Relaxed surfaces of TiFeAl2Ni4 (P4/mmm)

Miller indices refer to the conventional cell with roughly a = 4.1 Å, c = 5.8 Å. A slab's termination, or an adsorbate's site, needn't be the most stable one. Unless it was free, the lattice is the bulk crystal's, which may come from another functional.

A (100) slab (12 Al, 6 Fe, 24 Ni and 6 Ti atoms), relaxed in r2SCAN with the first 16 atoms held:
48
Lattice="4.1193 0 0 0 11.373 0 0 0 24.9982" pbc="T T F"
Ti 0 0 11.469
Ni 2.06 1.455 11.469
Al 0 2.843 11.469
Ni 2.06 4.232 11.469
Ti 0 5.686 11.469
Ni 2.06 7.141 11.469
Al 0 8.53 11.469
Ni 2.06 9.918 11.469
Al 2.06 0 13.529
Ni 0 1.455 13.529
Fe 2.06 2.843 13.529
Ni 0 4.232 13.529
Al 2.06 5.686 13.529
Ni 0 7.141 13.529
Fe 2.06 8.53 13.529
Ni 0 9.918 13.529
Ti 0 0 7.287
Al 0 2.843 7.276
Ti 0 5.686 7.287
Al 0 8.53 7.276
Ni 2.06 1.46 7.52
Ni 2.06 4.226 7.52
Ni 2.06 7.147 7.52
Ni 2.06 9.913 7.52
Al 2.06 0 9.43
Ni 0 1.444 9.361
Ni 0 4.242 9.361
Al 2.06 5.686 9.43
Ni 0 7.131 9.361
Ni 0 9.929 9.361
Fe 2.06 2.843 9.459
Fe 2.06 8.53 9.459
Ti 0 0 15.625
Ni 2.06 1.469 15.58
Al 0 2.843 15.565
Ni 2.06 4.217 15.58
Ti 0 5.686 15.625
Ni 2.06 7.156 15.58
Al 0 8.53 15.565
Ni 2.06 9.904 15.58
Ni 0 1.446 17.517
Ni 0 4.241 17.517
Ni 0 7.132 17.517
Ni 0 9.927 17.517
Fe 2.06 2.843 17.627
Fe 2.06 8.53 17.627
Al 2.06 0 17.689
Al 2.06 5.686 17.689

A (112) slab (24 Al, 12 Fe, 48 Ni and 12 Ti atoms), relaxed in r2SCAN:
96
Lattice="5.8256 0 0 0 16.2817 0 0 0 24.9208" pbc="T T F"
Ti 0 3.968 7.287
Al 2.913 8.002 7.278
Ti 0 12.109 7.287
Al 2.913 16.143 7.278
Al 2.913 3.952 7.358
Fe 0 7.981 7.386
Al 2.913 12.093 7.358
Fe 0 16.121 7.386
Ni 1.444 1.887 7.498
Ni 4.382 1.887 7.498
Ni 1.482 5.994 7.547
Ni 4.343 5.994 7.547
Ni 1.444 10.028 7.498
Ni 4.382 10.028 7.498
Ni 1.482 14.135 7.547
Ni 4.343 14.135 7.547
Al 0 1.895 9.438
Ti 2.913 1.896 9.376
Ni 1.403 3.964 9.379
Ni 4.423 3.964 9.379
Al 0 5.973 9.417
Ni 1.479 7.98 9.387
Ni 4.346 7.98 9.387
Al 0 10.036 9.438
Ti 2.913 10.037 9.376
Ni 1.403 12.105 9.379
Ni 4.423 12.105 9.379
Al 0 14.113 9.417
Ni 1.479 16.121 9.387
Ni 4.346 16.121 9.387
Fe 2.913 5.95 9.451
Fe 2.913 14.091 9.451
Fe 0 3.884 11.437
Al 2.913 3.894 11.404
Ni 1.439 5.905 11.424
Ni 4.387 5.905 11.424
Ti 0 7.964 11.448
Al 2.913 7.96 11.447
Fe 0 12.025 11.437
Al 2.913 12.035 11.404
Ni 1.439 14.046 11.424
Ni 4.387 14.046 11.424
Ti 0 16.105 11.448
Al 2.913 16.101 11.447
Ni 1.456 1.886 11.481
Ni 4.37 1.886 11.481
Ni 1.456 10.027 11.481
Ni 4.37 10.027 11.481
Ni 1.457 3.777 13.44
Ni 4.368 3.777 13.44
Ni 1.457 11.918 13.44
Ni 4.368 11.918 13.44
Al 0 1.769 13.517
Fe 2.913 1.779 13.483
Al 0 5.844 13.474
Ti 2.913 5.84 13.473
Ni 1.474 7.899 13.497
Ni 4.352 7.899 13.497
Al 0 9.91 13.517
Fe 2.913 9.92 13.483
Al 0 13.985 13.474
Ti 2.913 13.98 13.473
Ni 1.474 16.04 13.497
Ni 4.352 16.04 13.497
Ni 1.51 1.699 15.542
Ni 4.316 1.699 15.542
Ti 0 3.767 15.545
Al 2.913 3.768 15.483
Ni 1.434 5.824 15.534
Ni 4.392 5.824 15.534
Al 2.913 7.831 15.503
Fe 0 7.854 15.47
Ni 1.51 9.84 15.542
Ni 4.316 9.84 15.542
Ti 0 11.908 15.545
Al 2.913 11.909 15.483
Ni 1.434 13.964 15.534
Ni 4.392 13.964 15.534
Fe 0 15.995 15.47
Al 2.913 15.972 15.503
Ni 1.469 3.776 17.423
Ni 4.356 3.776 17.423
Ni 1.431 7.81 17.374
Ni 4.395 7.81 17.374
Ni 1.469 11.917 17.423
Ni 4.356 11.917 17.423
Ni 1.431 15.951 17.374
Ni 4.395 15.951 17.374
Fe 2.913 5.823 17.535
Fe 2.913 13.964 17.535
Al 0 1.711 17.563
Ti 2.913 1.695 17.633
Al 0 5.802 17.643
Ti 2.913 9.836 17.633
Al 0 9.852 17.563
Al 0 13.943 17.643

A (101) slab (16 Al, 8 Fe, 32 Ni and 8 Ti atoms), relaxed in r2SCAN with the first 20 atoms held:
64
Lattice="4.1193 0 0 0 14.0435 0 0 0 28.083" pbc="T T F"
Ni 0 2.159 12.393
Ni 2.06 5.615 12.354
Ni 0 9.18 12.393
Ni 2.06 12.637 12.354
Fe 2.06 3.283 13.208
Ti 0 6.794 13.208
Fe 2.06 10.305 13.208
Ti 0 13.815 13.208
Ni 0 4.407 14.022
Ni 0 11.429 14.022
Ni 2.06 0.95 14.061
Ni 2.06 7.972 14.061
Al 0 2.075 14.875
Al 2.06 5.585 14.875
Al 0 9.096 14.875
Al 2.06 12.607 14.875
Ni 2.06 3.199 15.69
Ni 0 6.764 15.729
Ni 2.06 10.221 15.69
Ni 0 13.785 15.729
Ni 0 2.192 7.688
Ni 0 9.214 7.688
Al 2.06 3.415 8.255
Al 0 6.838 8.259
Al 2.06 10.437 8.255
Al 0 13.859 8.259
Ni 2.06 0.993 9.006
Ni 2.06 8.015 9.006
Ni 0 4.564 9.102
Ni 0 11.586 9.102
Fe 2.06 5.694 9.767
Fe 2.06 12.716 9.767
Ti 0 2.167 9.865
Ti 0 9.189 9.865
Ni 2.06 3.395 10.748
Ni 0 6.794 10.713
Ni 2.06 10.416 10.748
Ni 0 13.816 10.713
Al 2.06 0.972 11.524
Al 0 4.488 11.545
Al 2.06 7.994 11.524
Al 0 11.51 11.545
Fe 2.06 0.878 16.503
Fe 2.06 7.899 16.503
Ti 0 4.372 16.576
Ti 0 11.394 16.576
Ni 2.06 5.614 17.334
Ni 2.06 12.635 17.334
Ni 0 1.913 17.409
Ni 0 8.935 17.409
Al 2.06 3.155 18.12
Al 2.06 10.177 18.12
Al 0 6.616 18.347
Al 0 13.637 18.347
Ni 2.06 0.805 18.919
Ni 2.06 7.827 18.919
Ni 0 4.233 19.136
Ni 0 11.255 19.136
Fe 2.06 5.465 19.732
Fe 2.06 12.487 19.732
Ti 0 1.908 19.948
Ti 0 8.93 19.948
Ni 2.06 3.148 20.395
Ni 2.06 10.17 20.395

A (102) slab (20 Al, 10 Fe, 40 Ni and 10 Ti atoms), relaxed in r2SCAN with the first 32 atoms held:
80
Lattice="4.1193 0 0 0 20.0211 0 0 0 25.2847" pbc="T T F"
Ni 0 2.362 10.915
Al 0 4.845 10.887
Ni 0 7.329 10.86
Ti 0 9.851 10.887
Ni 0 12.372 10.915
Al 0 14.856 10.887
Ni 0 17.34 10.86
Ti 0 19.861 10.887
Ni 2.06 5.634 12.03
Ni 2.06 15.644 12.03
Ni 2.06 0.667 12.085
Fe 2.06 3.15 12.057
Al 2.06 8.156 12.057
Ni 2.06 10.677 12.085
Fe 2.06 13.161 12.057
Al 2.06 18.166 12.057
Al 0 1.455 13.227
Ni 0 3.939 13.2
Ti 0 6.46 13.227
Al 0 11.466 13.227
Ni 0 13.949 13.2
Ti 0 16.471 13.227
Ni 0 8.982 13.255
Ni 0 18.993 13.255
Ni 2.06 2.244 14.37
Al 2.06 4.765 14.397
Ni 2.06 7.287 14.425
Fe 2.06 9.771 14.397
Ni 2.06 12.254 14.37
Al 2.06 14.776 14.397
Ni 2.06 17.297 14.425
Fe 2.06 19.781 14.397
Al 2.06 4.894 7.483
Fe 2.06 9.89 7.53
Al 2.06 14.904 7.483
Fe 2.06 19.901 7.53
Ni 2.06 2.364 7.569
Ni 2.06 12.375 7.569
Ni 2.06 7.349 7.65
Ni 2.06 17.36 7.65
Ti 0 3.232 8.441
Al 0 8.272 8.413
Ti 0 13.243 8.441
Al 0 18.283 8.413
Ni 0 0.765 8.497
Ni 0 10.776 8.497
Ni 0 5.762 8.595
Ni 0 15.773 8.595
Ni 2.06 8.977 9.733
Ni 2.06 18.988 9.733
Al 2.06 1.54 9.774
Ni 2.06 4.075 9.823
Fe 2.06 6.522 9.769
Al 2.06 11.55 9.774
Ni 2.06 14.086 9.823
Fe 2.06 16.532 9.769
Ni 0 5.61 15.515
Al 0 8.118 15.515
Ni 0 15.62 15.515
Al 0 18.128 15.515
Ni 0 0.551 15.591
Ti 0 3.088 15.583
Ni 0 10.561 15.591
Ti 0 13.099 15.583
Al 2.06 1.408 16.793
Ni 2.06 3.944 16.767
Fe 2.06 6.406 16.844
Ni 2.06 8.885 16.779
Al 2.06 11.418 16.793
Ni 2.06 13.955 16.767
Fe 2.06 16.417 16.844
Ni 2.06 18.896 16.779
Ni 0 2.353 17.711
Ni 0 7.307 17.657
Ni 0 12.364 17.711
Ni 0 17.318 17.657
Al 0 4.856 17.839
Al 0 14.866 17.839
Ti 0 9.718 17.887
Ti 0 19.728 17.887
